Relaxed surfaces of InAlO3 (Pna21)

Miller indices refer to the conventional cell with roughly a = 5.1 Å, b = 8.8 Å, c = 9.4 Å. A slab's termination, or an adsorbate's site, needn't be the most stable one. Unless it was free, the lattice is the bulk crystal's, which may come from another functional.

A (011) slab (16 Al, 16 In and 48 O atoms), relaxed in r2SCAN with the first 28 atoms held:
80
Lattice="5.1854 0 0 0 13.211 0 0 0 27.1717" pbc="T T F"
In 4.199 2.299 11.445
In 3.579 8.904 11.445
O 0.161 0.424 11.56
O 2.432 7.029 11.56
O 3.368 4.347 12.142
O 4.41 10.953 12.142
Al 1.796 0.193 12.192
Al 0.797 6.798 12.192
O 2.67 1.604 12.843
O 5.108 8.209 12.843
In 1.553 3.505 12.946
In 1.04 10.111 12.946
O 0.775 5.532 13.412
O 1.818 12.137 13.412
O 4.884 2.7 13.759
O 2.894 9.305 13.759
In 4.146 4.671 14.196
In 3.632 11.276 14.196
O 3.363 6.544 14.493
O 4.416 13.15 14.493
Al 3.699 1.549 14.685
Al 4.079 8.155 14.685
O 2.291 3.804 14.943
O 0.301 10.409 14.943
O 2.044 1.29 15.453
In 1.606 6.085 15.505
O 0.548 7.895 15.453
In 0.987 12.69 15.505
O 3.539 2.994 6.953
O 4.239 9.6 6.953
O 3.249 0.165 7.712
In 3.952 4.769 7.706
O 4.529 6.77 7.712
In 3.826 11.375 7.706
Al 3.955 1.751 8.09
Al 3.823 8.356 8.09
O 0.698 4.391 8.365
O 1.894 10.997 8.365
O 0.49 1.619 8.654
O 2.103 8.224 8.654
In 1.067 6.403 8.998
In 1.526 13.008 8.998
Al 1.414 3.081 9.335
Al 1.179 9.686 9.335
O 2.812 5.223 9.449
O 4.966 11.829 9.449
O 3.065 2.337 9.568
O 4.713 8.942 9.568
O 5.071 6.304 10.777
O 2.707 12.909 10.777
O 0.79 3.25 10.98
Al 3.443 5.675 11.005
O 1.803 9.855 10.98
Al 4.335 12.28 11.005
Al 1.146 2.78 16.07
O 0.015 4.724 16.108
Al 1.447 9.385 16.07
O 2.577 11.33 16.108
O 4.674 2.03 16.162
O 3.105 8.636 16.162
O 2.627 5.926 17.408
O 5.151 12.532 17.408
O 1.904 2.861 17.64
Al 4.244 5.202 17.606
O 0.689 9.466 17.64
Al 3.534 11.808 17.606
In 3.714 1.821 18.004
In 4.065 8.427 18.004
O 5.164 6.595 18.263
O 2.614 13.201 18.263
O 4.285 3.797 18.627
O 3.493 10.402 18.627
Al 1.657 6.39 18.906
Al 0.936 12.996 18.906
O 0.194 1.341 19.374
In 0.947 3.326 19.427
O 2.398 7.947 19.374
In 1.646 9.932 19.427
O 1.656 5.074 20.032
O 0.937 11.68 20.032

A (010) slab (16 Al, 16 In and 48 O atoms), relaxed in r2SCAN with the first 44 atoms held:
80
Lattice="5.1854 0 0 0 9.6622 0 0 0 32.4095" pbc="T T F"
O 1.823 1.087 11.603
O 0.077 3.431 11.675
O 5.108 8.262 11.725
O 3.363 5.918 11.797
In 1.606 4.892 12.223
Al 4.079 6.965 13.036
O 4.41 1.084 13.084
Al 4.388 2.843 13.113
O 2.894 8.438 13.143
In 1.04 9.582 13.098
O 2.753 3.443 13.418
O 0.548 6.251 13.42
O 0.161 3.443 14.487
O 3.141 6.251 14.484
O 1.818 1.084 14.821
Al 1.796 2.843 14.791
O 0.301 8.438 14.762
In 3.632 9.582 14.807
Al 1.486 6.965 14.869
In 4.199 4.892 15.681
O 0.77 5.918 16.108
O 2.67 3.431 16.23
O 2.516 8.262 16.18
O 4.416 1.087 16.302
In 0.987 0.061 16.728
Al 3.699 2.134 17.541
O 4.884 3.607 17.648
In 1.553 4.751 17.603
O 3.368 5.915 17.589
Al 3.39 7.674 17.618
O 2.044 1.42 17.925
O 5.025 8.274 17.922
O 4.637 1.42 18.989
O 2.432 8.274 18.992
O 2.291 3.607 19.267
In 4.146 4.751 19.312
O 0.775 5.915 19.326
Al 0.797 7.674 19.296
Al 1.106 2.134 19.374
In 3.579 0.061 20.186
O 1.823 1.087 20.613
O 0.077 3.431 20.684
O 5.108 8.262 20.735
O 3.363 5.918 20.806
O 4.698 1.168 7.153
O 2.389 8.351 7.204
In 1.052 0.052 7.695
Al 4.013 1.912 8.533
Al 3.257 7.679 8.52
O 3.143 5.867 8.553
O 4.957 3.552 8.732
In 1.466 4.739 8.667
O 2.233 1.663 8.8
O 4.934 8.161 8.853
O 4.808 1.262 9.995
O 2.374 8.3 9.991
Al 0.731 7.696 10.238
In 4.094 4.757 10.285
O 0.697 5.93 10.266
Al 1.193 2.162 10.355
O 2.256 3.687 10.358
In 3.566 0.014 11.2
In 1.62 4.845 21.21
O 4.489 1.099 22.143
Al 3.992 6.993 22.055
O 2.93 8.518 22.052
In 1.091 9.588 22.124
Al 4.455 2.865 22.172
O 2.812 3.469 22.418
O 0.377 6.093 22.414
O 0.251 3.33 23.557
O 2.953 6.494 23.609
O 0.229 8.383 23.678
In 3.719 9.57 23.743
O 2.042 1.036 23.857
Al 1.928 2.848 23.889
Al 1.173 6.743 23.876
In 4.134 4.883 24.714
O 2.797 3.52 25.206
O 0.487 5.999 25.257

A (120) slab (24 Al, 24 In and 72 O atoms), relaxed in r2SCAN with the first 56 atoms held:
120
Lattice="9.6622 0 0 0 13.7377 0 0 0 26.0645" pbc="T T F"
O 8.575 7.184 10.9
O 1.224 12.022 10.919
Al 7.528 2.671 11.049
O 6.22 11.735 11.034
Al 1.989 5.547 11.221
O 3.747 5.549 11.185
O 1.401 0.885 11.3
Al 2.697 9.827 11.298
O 6.232 1.035 11.363
Al 7.528 5.831 11.366
Al 6.82 10.111 11.443
O 8.578 10.109 11.479
O 1.389 3.923 11.63
Al 2.697 12.987 11.615
O 6.055 3.636 11.745
O 3.744 8.474 11.764
Al 6.82 13.169 11.876
O 8.578 13.205 11.868
O 3.411 11.329 12.093
O 6.055 6.655 12.224
In 9.601 8.23 12.374
O 8.575 2.4 12.454
O 1.389 6.581 12.523
In 0.08 11.488 12.659
In 4.77 1.829 12.78
O 3.411 0.246 12.99
In 4.912 5.007 12.995
O 1.401 9.745 12.963
In 0.08 0.828 13.069
O 8.242 5.589 13.074
O 6.232 9.828 13.102
In 9.601 4.005 13.284
In 4.912 8.084 13.406
O 6.22 12.991 13.541
O 3.744 3.435 13.61
In 4.77 11.342 13.69
O 1.224 12.917 13.841
O 8.242 8.244 13.971
Al 1.989 6.403 14.188
O 3.747 6.367 14.196
O 1.224 2.199 14.319
O 8.575 11.099 14.301
O 6.22 1.912 14.434
Al 7.528 6.586 14.45
Al 1.989 9.461 14.622
O 3.747 9.464 14.585
Al 2.697 0.004 14.699
O 1.401 4.8 14.701
Al 6.82 0.288 14.843
O 6.232 4.949 14.764
Al 7.528 9.745 14.766
O 8.578 0.286 14.88
Al 2.697 3.163 15.016
O 1.389 7.837 15.031
O 6.055 7.551 15.146
O 3.744 12.388 15.164
O 7.595 0.588 7.224
O 8.107 3.602 7.49
O 6.457 7.994 7.577
O 6.752 11.044 7.91
Al 7.366 2.133 7.983
Al 7.298 12.772 7.957
O 8.705 6.214 8.121
Al 7.032 6.494 8.111
Al 7.138 9.409 8.317
O 8.911 9.277 8.462
O 5.695 13.193 8.584
O 5.692 2.675 8.659
In 9.469 4.268 8.845
O 8.892 12.52 8.853
O 1 2.484 9.215
In 0.19 7.545 9.265
O 5.864 6.021 9.366
In 4.799 11.54 9.405
In 4.848 1.006 9.585
O 8.029 1.75 9.646
O 1.328 5.8 9.597
O 3.681 9.869 9.66
In 0.042 10.75 9.682
In 9.647 0.471 9.765
In 4.936 4.163 9.969
O 6.417 9.159 10.023
O 3.571 13.221 10.112
In 4.835 7.79 10.164
O 8.083 4.37 10.505
O 1.228 9.056 10.451
O 3.677 2.508 10.628
Al 1.907 2.51 10.71
Al 6.739 3.325 15.355
O 8.508 3.326 15.437
O 3.252 1.465 15.559
O 6.059 10.517 15.614
In 0.004 11.782 15.901
O 8.402 6.351 15.953
O 1.586 10.413 16.042
In 0.105 1.672 16.096
In 4.816 5.364 16.3
O 3.198 4.085 16.418
In 4.873 8.822 16.383
O 8.512 9.703 16.405
O 6.159 0.035 16.467
In 0.017 4.829 16.48
In 9.63 8.032 16.659
O 1.033 13.551 16.699
O 5.831 3.351 16.849
In 5.021 12.028 16.8
In 4.638 1.567 17.22
O 4.061 7.052 17.212
O 0.861 3.16 17.406
O 0.864 6.379 17.48
O 4.08 10.296 17.602
Al 2.307 10.164 17.748
O 3.874 13.358 17.944
Al 2.201 13.078 17.954
Al 2.535 3.701 18.082
Al 2.467 6.8 18.108
O 1.921 8.528 18.154
O 1.626 11.579 18.487
O 3.276 2.233 18.574
O 2.764 5.247 18.84

A (021) slab (24 Al, 24 In and 72 O atoms), relaxed in r2SCAN with the first 68 atoms held:
120
Lattice="5.1854 0 0 0 21.3214 0 0 0 29.6161" pbc="T T F"
O 2.894 13.968 11.408
O 4.637 6.271 11.506
Al 1.106 7.08 11.553
Al 3.39 2.602 11.704
O 5.025 3.274 11.727
Al 4.079 12.588 11.933
O 1.818 16.769 11.953
In 1.606 10.366 12.073
O 0.077 8.809 12.193
O 2.67 19.491 12.239
O 3.368 0.996 12.421
In 3.632 15.708 12.433
O 0.548 12.103 12.584
O 2.432 3.726 12.696
O 0.301 14.652 12.875
In 1.553 21.268 12.925
O 1.823 6.655 13.119
Al 0.797 3.311 13.225
In 3.579 5.545 13.166
O 4.416 17.397 13.294
O 4.884 20.25 13.45
O 3.141 12.553 13.548
Al 1.486 13.362 13.595
Al 4.388 8.884 13.746
O 2.753 9.557 13.768
O 0.775 1.73 13.995
Al 3.699 18.87 13.975
In 0.987 16.648 14.114
O 2.516 15.091 14.235
O 5.108 4.452 14.28
In 4.146 0.668 14.474
O 4.41 7.278 14.462
O 2.044 18.386 14.625
O 0.161 10.008 14.737
O 2.291 20.934 14.917
In 1.04 6.228 14.967
In 4.199 11.827 15.207
O 0.77 12.937 15.16
O 3.363 2.358 15.336
Al 1.796 9.593 15.267
O 2.894 5.211 15.491
O 4.637 18.835 15.589
Al 1.106 19.644 15.636
Al 3.39 15.166 15.787
O 5.025 15.839 15.809
Al 4.079 3.831 16.016
O 1.818 8.012 16.036
In 1.606 1.609 16.156
O 0.077 0.052 16.276
O 2.67 10.734 16.322
In 3.632 6.95 16.516
O 3.368 13.56 16.504
O 0.548 3.346 16.666
O 2.432 16.291 16.779
O 0.301 5.895 16.958
In 1.553 12.511 17.008
In 3.579 18.109 17.248
O 1.823 19.219 17.202
Al 0.797 15.875 17.308
O 4.416 8.64 17.377
O 4.884 11.493 17.532
O 3.141 3.796 17.631
Al 1.486 4.605 17.678
Al 4.388 0.127 17.828
O 2.753 0.799 17.851
Al 3.699 10.113 18.058
O 0.775 14.294 18.078
In 0.987 7.891 18.197
O 3.149 19.772 7.068
O 3.424 1.377 7.151
Al 3.848 21.144 7.842
In 1.551 19.055 7.953
O 0.245 17.575 8.162
In 3.907 2.852 8.345
O 0.373 20.878 8.382
O 0.626 2.29 8.912
O 4.46 4.774 9.026
O 4.331 7.66 9.196
Al 1.319 0.711 9.402
O 2.983 21.288 9.472
Al 4.496 17.635 9.595
O 2.813 18.173 9.718
Al 3.767 6.155 9.895
O 2.751 2.783 10.123
In 1.014 4.022 10.088
O 2.035 5.898 10.407
In 3.971 9.146 10.434
O 4.568 16.004 10.411
O 0.179 18.791 10.687
O 2.058 8.619 10.935
In 1.134 15.094 10.88
O 0.73 0.378 11.052
O 3.499 11.117 11.077
In 4.172 20.578 11.114
Al 1.822 18.372 11.154
O 2.541 6.342 18.289
O 0.059 17.144 18.322
O 4.26 19.788 18.412
In 4.173 13.179 18.515
O 2.15 9.537 18.709
O 0.127 1.209 18.878
O 2.434 12.099 18.922
In 0.876 19.078 19.035
In 4.164 3.038 19.244
O 0.765 4.121 19.212
Al 1.796 0.785 19.428
O 4.818 10.305 19.715
O 5.099 7.079 19.834
Al 3.486 6.348 19.859
Al 1.403 10.638 19.878
O 1.708 20.505 20.128
O 2.525 2.101 20.382
O 3.543 4.712 20.447
O 2.507 7.461 20.838
In 1.722 3.97 21.042
Al 0.856 7.042 21.436
In 3.72 9.221 21.372
O 2.211 10.545 21.374
O 0.937 5.436 22.119
O 0.024 8.3 22.301
